Relaxed structures: CsNa2CuS2

One point defect at a time was put into CsNa2CuS2: S vacancy (site 2 of 2); Cu vacancy. The perfect cell has 30 atoms. Its lattice was held, and the atoms relaxed.

CsNa2CuS2 (I4mm), relaxed in r2SCAN (VASP):
{"group": "I4mm", "cell": {"a": 4.953, "c": 13.538}, "sites": [["Cs", "2a", 0, 0, 0.001], ["Cu", "2a", 0, 0, 0.5036], ["Na", "4b", 0, 0.5, 0.2526], ["S", "2a", 0, 0, 0.3477], ["S", "2a", 0, 0, 0.6594]]}

CsNa2CuS2 (I4mm), relaxed in PBEsol (VASP):
{"group": "I4mm", "cell": {"a": 4.927, "c": 13.519}, "sites": [["Cs", "2a", 0, 0, 0.0039], ["Cu", "2a", 0, 0, 0.5025], ["Na", "4b", 0, 0.5, 0.2528], ["S", "2a", 0, 0, 0.3473], ["S", "2a", 0, 0, 0.6577]]}

A neutral S vacancy (site 2 of 2) in CsNa2CuS2 (I4mm), 30-atom cell, relaxed in r2SCAN (VASP):
{"group": "I4", "cell": {"a": 11.076, "c": 13.538}, "sites": [["Cs", "2a", 0, 0, 0.1961], ["Cs", "8c", 0.101, 0.299, 0.6853], ["Cu", "2a", 0, 0, 0.7493], ["Cu", "8c", 0.0982, 0.2975, 0.1962], ["Na", "4b", 0, 0.5, 0.4423], ["Na", "8c", 0.0975, 0.8038, 0.4528], ["Na", "8c", 0.0994, 0.804, 0.9376], ["S", "2a", 0, 0, 0.5773], ["S", "8c", 0.0979, 0.2975, 0.0394], ["S", "8c", 0.0994, 0.2953, 0.3526]]}

A neutral S vacancy (site 2 of 2) in CsNa2CuS2 (I4mm), 30-atom cell, relaxed in PBEsol (VASP):
{"group": "I4", "cell": {"a": 11.017, "c": 13.519}, "sites": [["Cs", "2a", 0, 0, 0.1946], ["Cs", "8c", 0.1017, 0.2993, 0.6855], ["Cu", "2a", 0, 0, 0.7484], ["Cu", "8c", 0.0983, 0.2975, 0.1963], ["Na", "4b", 0, 0.5, 0.442], ["Na", "8c", 0.0978, 0.8038, 0.4532], ["Na", "8c", 0.0991, 0.8048, 0.9366], ["S", "2a", 0, 0, 0.5804], ["S", "8c", 0.0979, 0.2975, 0.0402], ["S", "8c", 0.0996, 0.2953, 0.352]]}

A neutral Cu vacancy in CsNa2CuS2 (I4mm), 30-atom cell, relaxed in r2SCAN (VASP):
{"group": "I4", "cell": {"a": 11.076, "c": 13.538}, "sites": [["Cs", "2a", 0, 0, 0.3961], ["Cs", "8c", 0.089, 0.2583, 0.8974], ["Cu", "8c", 0.0945, 0.3055, 0.397], ["Na", "4b", 0, 0.5, 0.1469], ["Na", "8c", 0.0952, 0.8031, 0.6424], ["Na", "8c", 0.0971, 0.803, 0.1523], ["S", "2a", 0, 0, 0.0547], ["S", "2a", 0, 0, 0.7408], ["S", "8c", 0.1038, 0.3035, 0.242], ["S", "8c", 0.1046, 0.3026, 0.552]]}

A neutral Cu vacancy in CsNa2CuS2 (I4mm), 30-atom cell, relaxed in PBEsol (VASP):
{"group": "I4", "cell": {"a": 11.017, "c": 13.519}, "sites": [["Cs", "2a", 0, 0, 0.3971], ["Cs", "8c", 0.0884, 0.2566, 0.8972], ["Cu", "8c", 0.0956, 0.3049, 0.3972], ["Na", "4b", 0, 0.5, 0.1471], ["Na", "8c", 0.0963, 0.8034, 0.151], ["Na", "8c", 0.0963, 0.8034, 0.6434], ["S", "2a", 0, 0, 0.0496], ["S", "2a", 0, 0, 0.7448], ["S", "8c", 0.1043, 0.3024, 0.5518], ["S", "8c", 0.1043, 0.3025, 0.2425]]}
